Relaxed structures from a DFT study of Cr on W's site at the 1/2⟨111⟩ edge dislocation in W (Im-3m)

They can include metastable forms and reference structures, such as a clean host or a free molecule. Learned potentials proposed many of the starting structures, and made any amorphous part.

The defect in the dipole's cell (CrW608), relaxed in PBEsol with the first 429 atoms held:
609
Lattice="39.8148 0 0 0.4843 31.2347 -2.5757 0 0 7.7272" pbc="T T T"
W 0.711 15.689 -1.291
W 3.355 15.82 -1.294
W 16.659 15.759 -1.286
W 6.01 15.929 -1.294
W 14.012 15.882 -1.284
W 8.679 15.984 -1.291
W 11.351 15.967 -1.287
W 0.592 20.234 -1.29
W 3.272 20.339 -1.292
W 16.762 20.297 -1.286
W 5.967 20.417 -1.292
W 11.377 20.444 -1.288
W 14.076 20.389 -1.286
W 8.672 20.455 -1.29
W 0.388 24.712 -1.285
W 3.152 24.807 -1.289
W 16.925 24.777 -1.291
W 5.909 24.88 -1.291
W 8.663 24.918 -1.29
W 11.415 24.911 -1.289
W 14.168 24.861 -1.289
W 19.92 29.047 -1.291
W 37.164 28.962 -1.287
W 40.011 29.091 -1.287
W 3.028 29.21 -1.289
W 17.08 29.177 -1.29
W 5.849 29.31 -1.29
W 14.257 29.289 -1.29
W 8.653 29.368 -1.291
W 11.45 29.361 -1.29
W 5.374 9.097 -0.057
W 7.901 9.272 -0.063
W 0.574 0.068 -0.001
W 17.627 0.074 -0.002
W 3.426 0.197 -0.001
W 14.772 0.211 -0.003
W 6.273 0.311 -0.003
W 11.928 0.324 0
W 9.102 0.365 -0.002
W 26.237 4.12 -0.001
W 29.012 4.095 0
W 31.789 4.123 0.001
W 23.455 4.192 0
W 34.573 4.195 0
W 20.657 4.295 0.002
W 37.372 4.295 -0.003
W 0.37 4.408 -0.006
W 17.84 4.415 0.005
W 3.21 4.536 -0.01
W 14.991 4.553 0.006
W 6.105 4.687 -0.01
W 12.079 4.715 -0.001
W 9.093 4.819 0
W 23.569 8.638 -0.002
W 26.292 8.576 -0.002
W 29.019 8.553 -0.001
W 31.748 8.574 0.001
W 34.474 8.634 0.002
W 20.855 8.729 0.001
W 37.193 8.722 -0.002
W 18.154 8.838 0.008
W 39.901 8.827 -0.008
W 2.76 8.949 -0.023
W 15.489 8.968 0.026
W 10.375 9.293 0.041
W 37.052 13.234 0.002
W 21.007 13.252 -0.003
W 18.364 13.384 -0.001
W 39.701 13.363 0
W 2.523 13.502 -0.004
W 15.731 13.528 0.002
W 5.157 13.643 -0.005
W 7.801 13.742 -0.004
W 13.098 13.666 0.002
W 10.452 13.753 0
W 39.592 17.923 -0.003
W 2.43 18.047 -0.005
W 5.097 18.148 -0.005
W 15.82 18.071 0.002
W 7.779 18.21 -0.003
W 10.468 18.217 0
W 13.151 18.166 0.002
W 39.41 22.452 0.003
W 2.308 22.552 -0.002
W 5.031 22.632 -0.004
W 15.933 22.578 -0.001
W 7.758 22.681 -0.003
W 10.486 22.687 -0.001
W 13.212 22.651 0
W 39.164 26.873 0.003
W 2.158 26.983 0
W 16.072 27.02 -0.002
W 4.952 27.076 -0.002
W 7.733 27.134 -0.003
W 10.508 27.145 -0.002
W 13.285 27.104 -0.001
W 21.919 31.124 0
W 36.119 31.087 -0.002
W 38.972 31.217 -0.001
W 12.895 9.13 0.063
W 7.845 6.914 1.249
W 25.276 1.925 1.288
W 28.078 1.872 1.288
W 30.875 1.887 1.288
W 22.458 2.027 1.288
W 33.685 1.962 1.288
W 36.509 2.071 1.286
W 19.623 2.152 1.289
W 39.346 2.193 1.285
W 2.385 2.325 1.284
W 16.77 2.29 1.288
W 13.895 2.44 1.286
W 5.261 2.468 1.286
W 8.141 2.579 1.282
W 11.014 2.568 1.288
W 28.098 6.325 1.287
W 30.85 6.332 1.288
W 22.591 6.436 1.289
W 25.346 6.362 1.287
W 33.605 6.383 1.288
W 19.829 6.534 1.292
W 36.365 6.465 1.286
W 17.058 6.646 1.3
W 39.13 6.564 1.281
W 2.091 6.674 1.271
W 4.908 6.789 1.259
W 14.248 6.765 1.31
W 11.331 6.902 1.325
W 25.418 10.831 1.284
W 28.12 10.79 1.286
W 30.826 10.796 1.288
W 33.528 10.847 1.29
W 22.728 10.913 1.284
W 36.219 10.936 1.29
W 20.054 11.022 1.287
W 38.894 11.047 1.287
W 17.401 11.149 1.293
W 1.731 11.175 1.279
W 4.355 11.326 1.27
W 14.775 11.3 1.302
W 6.958 11.479 1.267
W 9.565 11.543 1.288
W 12.173 11.461 1.306
W 38.766 15.598 1.287
W 1.592 15.734 1.284
W 17.539 15.714 1.289
W 14.896 15.844 1.292
W 4.239 15.86 1.281
W 12.24 15.945 1.29
W 6.899 15.955 1.283
W 9.57 15.986 1.287
W 1.483 20.271 1.284
W 4.169 20.369 1.283
W 6.868 20.435 1.285
W 12.278 20.431 1.289
W 14.973 20.361 1.29
W 9.574 20.457 1.287
W 1.309 24.746 1.289
W 4.072 24.835 1.286
W 15.086 24.836 1.286
W 6.828 24.898 1.285
W 9.58 24.921 1.286
W 12.332 24.899 1.287
W 38.115 29.006 1.289
W 1.141 29.131 1.288
W 18.025 29.135 1.285
W 3.97 29.246 1.286
W 6.786 29.336 1.285
W 12.383 29.343 1.285
W 15.196 29.255 1.286
W 9.586 29.374 1.285
W 3.644 8.994 2.544
W 6.228 9.16 2.504
W 8.746 9.3 2.54
W 18.579 0.028 2.575
W 1.525 0.112 2.575
W 4.377 0.238 2.574
W 15.724 0.166 2.573
W 7.218 0.338 2.571
W 12.874 0.291 2.574
W 10.042 0.362 2.574
W 27.163 4.106 2.575
W 29.937 4.099 2.576
W 32.716 4.143 2.576
W 24.384 4.164 2.575
W 35.505 4.226 2.575
W 21.591 4.258 2.577
W 38.308 4.331 2.572
W 1.313 4.449 2.568
W 18.781 4.373 2.579
W 15.946 4.505 2.583
W 4.167 4.583 2.566
W 7.089 4.737 2.574
W 13.058 4.661 2.581
W 10.076 4.81 2.566
W 24.476 8.614 2.573
W 27.2 8.563 2.574
W 29.928 8.555 2.576
W 32.656 8.59 2.577
W 21.758 8.696 2.575
W 35.381 8.661 2.577
W 19.052 8.8 2.581
W 38.098 8.755 2.572
W 0.982 8.865 2.564
W 16.375 8.921 2.593
W 13.754 9.07 2.625
W 11.222 9.255 2.642
W 35.28 13.158 2.579
W 19.244 13.339 2.574
W 37.936 13.276 2.577
W 0.766 13.408 2.574
W 16.608 13.479 2.577
W 3.401 13.55 2.571
W 13.976 13.623 2.578
W 6.037 13.683 2.571
W 11.336 13.732 2.577
W 8.685 13.758 2.573
W 0.66 17.966 2.572
W 16.705 18.033 2.577
W 3.317 18.084 2.57
W 14.043 18.138 2.578
W 5.99 18.174 2.571
W 8.675 18.219 2.573
W 11.364 18.205 2.576
W 0.498 22.487 2.577
W 16.838 22.548 2.574
W 3.215 22.581 2.572
W 14.12 22.63 2.576
W 5.939 22.653 2.572
W 8.667 22.688 2.573
W 11.395 22.68 2.575
W 40.102 26.911 2.577
W 3.09 27.016 2.574
W 17.005 26.986 2.572
W 5.88 27.1 2.573
W 8.658 27.144 2.573
W 11.433 27.137 2.574
W 14.212 27.08 2.574
W 34.218 31.004 2.575
W 37.07 31.13 2.574
W 20.015 31.216 2.575
W 3.022 6.712 3.841
W 5.87 6.835 3.829
W 5.223 11.382 3.842
W 7.826 11.514 3.846
W 26.212 1.9 3.864
W 29.01 1.869 3.864
W 31.81 1.906 3.864
W 23.399 1.989 3.863
W 34.625 1.996 3.863
W 20.57 2.109 3.864
W 37.454 2.111 3.861
W 0.48 2.236 3.86
W 17.724 2.243 3.864
W 3.342 2.372 3.86
W 14.856 2.39 3.862
W 6.223 2.512 3.862
W 11.973 2.532 3.86
W 9.099 2.584 3.859
W 26.263 6.345 3.862
W 29.015 6.322 3.863
W 31.768 6.345 3.864
W 23.51 6.408 3.863
W 34.524 6.407 3.863
W 20.75 6.499 3.866
W 37.286 6.497 3.86
W 0.238 6.599 3.854
W 17.984 6.607 3.872
W 15.193 6.724 3.884
W 8.96 6.919 3.85
W 12.319 6.864 3.899
W 26.318 10.813 3.861
W 29.022 10.786 3.862
W 31.728 10.808 3.864
W 23.624 10.882 3.859
W 34.427 10.874 3.866
W 20.943 10.983 3.861
W 37.113 10.971 3.865
W 18.283 11.105 3.866
W 39.78 11.088 3.86
W 2.609 11.222 3.852
W 15.648 11.246 3.874
W 13.041 11.413 3.883
W 10.437 11.53 3.874
W 39.646 15.643 3.862
W 18.419 15.668 3.863
W 2.473 15.778 3.858
W 15.778 15.802 3.867
W 5.124 15.897 3.857
W 13.127 15.916 3.867
W 7.788 15.974 3.86
W 10.46 15.981 3.864
W 39.518 20.195 3.863
W 2.377 20.306 3.859
W 15.868 20.331 3.865
W 5.068 20.395 3.859
W 7.77 20.447 3.861
W 13.178 20.412 3.865
W 10.476 20.453 3.863
W 39.28 24.678 3.868
W 2.231 24.778 3.863
W 16.005 24.808 3.861
W 4.99 24.859 3.861
W 7.746 24.911 3.861
W 10.498 24.919 3.862
W 13.25 24.882 3.862
W 39.063 29.049 3.864
W 18.971 29.092 3.86
W 2.086 29.171 3.863
W 16.137 29.217 3.861
W 4.91 29.28 3.861
W 13.319 29.319 3.861
W 7.72 29.356 3.861
W 10.518 29.371 3.861
W 16.676 0.12 5.149
W 5.325 0.277 5.149
W 13.822 0.253 5.149
W 8.161 0.356 5.148
W 36.438 4.259 5.149
W 39.246 4.369 5.146
W 2.259 4.491 5.142
W 5.133 4.634 5.141
W 11.078 4.768 5.137
W 25.384 8.593 5.149
W 39.001 8.79 5.146
W 1.873 8.905 5.135
W 4.513 9.043 5.108
W 7.064 9.223 5.073
W 20.125 13.295 5.148
W 1.645 13.455 5.149
W 4.278 13.598 5.146
W 6.918 13.717 5.147
W 38.711 17.879 5.149
W 1.544 18.008 5.147
W 4.206 18.118 5.146
W 6.884 18.195 5.147
W 4.122 22.608 5.147
W 6.848 22.669 5.148
W 17.939 26.949 5.147
W 6.806 27.119 5.148
W 9.583 27.148 5.149
W 15.141 27.052 5.149
W 39.438 0.025 5.15
W 2.475 0.155 5.151
W 10.984 0.347 5.151
W 25.311 4.14 5.151
W 28.088 4.098 5.151
W 30.863 4.108 5.152
W 22.524 4.224 5.152
W 33.644 4.167 5.151
W 19.72 4.334 5.154
W 16.896 4.459 5.158
W 14.028 4.606 5.156
W 8.095 4.783 5.159
W 28.11 8.556 5.15
W 30.838 8.562 5.152
W 33.565 8.611 5.153
W 22.663 8.666 5.15
W 36.287 8.69 5.151
W 19.952 8.763 5.154
W 17.263 8.878 5.163
W 14.616 9.017 5.187
W 12.057 9.2 5.225
W 9.556 9.3 5.156
W 36.167 13.195 5.154
W 38.819 13.319 5.152
W 17.486 13.431 5.151
W 14.854 13.577 5.154
W 12.218 13.703 5.154
W 9.568 13.762 5.15
W 17.589 17.992 5.153
W 14.932 18.106 5.154
W 9.572 18.221 5.15
W 12.259 18.189 5.153
W 1.403 22.52 5.151
W 15.027 22.606 5.151
W 9.577 22.69 5.15
W 12.304 22.668 5.151
W 38.225 26.834 5.155
W 1.223 26.947 5.152
W 4.022 27.047 5.15
W 12.358 27.123 5.15
W 35.168 31.045 5.15
W 20.968 31.17 5.151
W 38.021 31.173 5.15
W 27.145 1.883 6.44
W 29.943 1.875 6.44
W 32.746 1.932 6.439
W 24.338 1.955 6.439
W 35.567 2.032 6.438
W 21.515 2.067 6.44
W 18.675 2.197 6.44
W 38.399 2.151 6.436
W 1.431 2.28 6.436
W 15.814 2.339 6.439
W 4.301 2.42 6.437
W 12.933 2.49 6.436
W 7.182 2.55 6.436
W 10.057 2.582 6.439
W 27.181 6.332 6.438
W 29.933 6.325 6.439
W 24.428 6.383 6.439
W 32.686 6.362 6.44
W 35.444 6.435 6.438
W 21.671 6.467 6.441
W 38.208 6.53 6.435
W 1.163 6.636 6.426
W 18.907 6.569 6.446
W 3.961 6.749 6.413
W 6.849 6.882 6.393
W 27.219 10.799 6.437
W 29.924 10.788 6.439
W 32.629 10.825 6.441
W 21.835 10.947 6.436
W 24.52 10.855 6.435
W 35.324 10.903 6.442
W 38.005 11.008 6.439
W 0.849 11.131 6.433
W 19.167 11.063 6.44
W 16.523 11.196 6.447
W 3.483 11.273 6.424
W 6.089 11.435 6.417
W 8.694 11.537 6.429
W 37.886 15.553 6.44
W 16.128 6.685 6.456
W 13.293 6.811 6.466
W 10.273 6.922 6.451
W 13.906 11.357 6.457
W 11.304 11.501 6.455
W 28.303 24.222 -1.359
W 19.299 15.623 -1.289
W 29.893 19.71 -1.277
W 27.299 19.76 -1.311
W 32.49 19.823 -1.269
W 24.699 19.895 -1.309
W 35.102 19.977 -1.275
W 22.081 20.053 -1.297
W 37.741 20.114 -1.284
W 19.433 20.183 -1.29
W 25.318 24.425 -1.319
W 34.632 24.492 -1.265
W 22.478 24.556 -1.307
W 37.431 24.605 -1.277
W 19.694 24.674 -1.297
W 28.54 28.648 -1.291
W 25.67 28.744 -1.29
W 31.412 28.69 -1.287
W 34.295 28.823 -1.287
W 22.786 28.901 -1.29
W 31.744 24.361 -1.246
W 26.547 22.036 -0.076
W 29.025 13.024 0
W 31.712 13.05 0.002
W 23.665 13.139 -0.004
W 26.338 13.055 -0.003
W 34.389 13.126 0.003
W 26.379 17.542 -0.004
W 29.026 17.485 0.001
W 31.676 17.532 0.005
W 23.743 17.67 -0.005
W 34.312 17.652 0.004
W 21.113 17.816 -0.002
W 36.948 17.791 0.001
W 18.473 17.95 0.001
W 29.024 21.935 -0.011
W 23.992 22.227 -0.037
W 34.066 22.204 0.038
W 36.714 22.338 0.014
W 21.342 22.367 -0.014
W 18.649 22.481 -0.005
W 27.534 26.443 -0.002
W 30.499 26.451 -0.013
W 24.579 26.63 -0.007
W 33.463 26.609 0.006
W 21.706 26.783 -0.009
W 36.337 26.75 0.007
W 18.878 26.909 -0.005
W 27.612 30.891 -0.003
W 30.433 30.884 0.001
W 24.776 30.987 -0.001
W 33.269 30.965 0
W 31.511 22.027 0.077
W 25.47 15.329 1.283
W 28.136 15.262 1.287
W 30.807 15.274 1.291
W 22.818 15.443 1.283
W 33.471 15.35 1.293
W 36.122 15.468 1.291
W 20.178 15.577 1.286
W 28.156 19.711 1.282
W 30.76 19.738 1.309
W 25.557 19.829 1.269
W 33.362 19.869 1.31
W 22.952 19.999 1.276
W 35.98 20.024 1.299
W 20.317 20.141 1.284
W 38.628 20.155 1.29
W 17.655 20.262 1.289
W 29.665 24.302 1.304
W 26.292 24.363 1.255
W 32.73 24.41 1.317
W 23.414 24.517 1.266
W 35.572 24.53 1.307
W 20.618 24.636 1.277
W 38.356 24.641 1.296
W 17.848 24.744 1.283
W 26.632 28.698 1.284
W 29.497 28.65 1.29
W 32.371 28.729 1.286
W 23.747 28.849 1.286
W 35.253 28.87 1.289
W 20.874 28.999 1.285
W 27.375 21.967 2.533
W 24.854 22.171 2.534
W 27.232 13.039 2.573
W 29.921 13.025 2.577
W 24.554 13.106 2.572
W 32.606 13.071 2.578
W 21.891 13.212 2.572
W 27.261 17.512 2.575
W 29.908 17.491 2.58
W 24.62 17.621 2.573
W 32.554 17.568 2.581
W 35.191 17.698 2.58
W 21.991 17.768 2.574
W 37.828 17.836 2.576
W 19.354 17.906 2.577
W 29.828 21.949 2.639
W 32.344 22.094 2.647
W 22.232 22.324 2.559
W 34.938 22.251 2.606
W 19.55 22.445 2.57
W 37.607 22.377 2.586
W 28.526 26.415 2.578
W 31.511 26.505 2.573
W 25.554 26.568 2.568
W 22.657 26.736 2.567
W 34.429 26.66 2.584
W 37.282 26.793 2.582
W 19.818 26.869 2.57
W 25.724 30.948 2.573
W 28.554 30.877 2.575
W 31.376 30.902 2.578
W 22.874 31.075 2.576
W 27.296 24.292 3.831
W 24.362 24.475 3.841
W 26.357 15.299 3.861
W 29.026 15.258 3.864
W 31.697 15.292 3.868
W 23.701 15.402 3.859
W 34.356 15.387 3.868
W 21.058 15.532 3.861
W 37.003 15.511 3.866
W 29.017 19.719 3.877
W 26.425 19.78 3.851
W 31.621 19.779 3.89
W 34.227 19.927 3.882
W 23.829 19.951 3.852
W 21.201 20.097 3.858
W 36.858 20.071 3.871
W 18.546 20.224 3.864
W 30.767 24.335 3.897
W 33.687 24.453 3.892
W 21.546 24.597 3.85
W 36.502 24.567 3.879
W 18.77 24.71 3.858
W 27.585 28.665 3.859
W 30.452 28.657 3.869
W 24.708 28.797 3.861
W 33.334 28.775 3.863
W 36.21 28.918 3.865
W 21.828 28.952 3.862
W 25.445 13.079 5.148
W 22.776 13.173 5.147
W 22.867 17.719 5.149
Cr 28.21 21.854 5.127
W 25.789 22.128 5.092
W 23.141 22.281 5.125
W 20.455 22.407 5.142
W 17.746 22.515 5.149
W 29.503 26.404 5.147
W 26.532 26.51 5.145
W 23.615 26.686 5.143
W 20.76 26.828 5.145
W 26.669 30.915 5.148
W 28.128 13.028 5.15
W 30.817 13.034 5.153
W 33.499 13.096 5.154
W 28.143 17.494 5.152
W 30.792 17.507 5.154
W 25.5 17.58 5.151
W 33.434 17.608 5.156
W 36.069 17.745 5.154
W 20.234 17.862 5.151
W 30.581 22 5.221
W 33.167 22.158 5.206
W 35.814 22.297 5.172
W 38.504 22.415 5.158
W 32.493 26.558 5.16
W 35.385 26.707 5.16
W 29.493 30.873 5.152
W 32.321 30.93 5.153
W 23.826 31.03 5.152
W 27.246 15.277 6.437
W 29.917 15.261 6.442
W 32.585 15.319 6.444
W 24.584 15.362 6.434
W 35.24 15.426 6.443
W 21.938 15.487 6.435
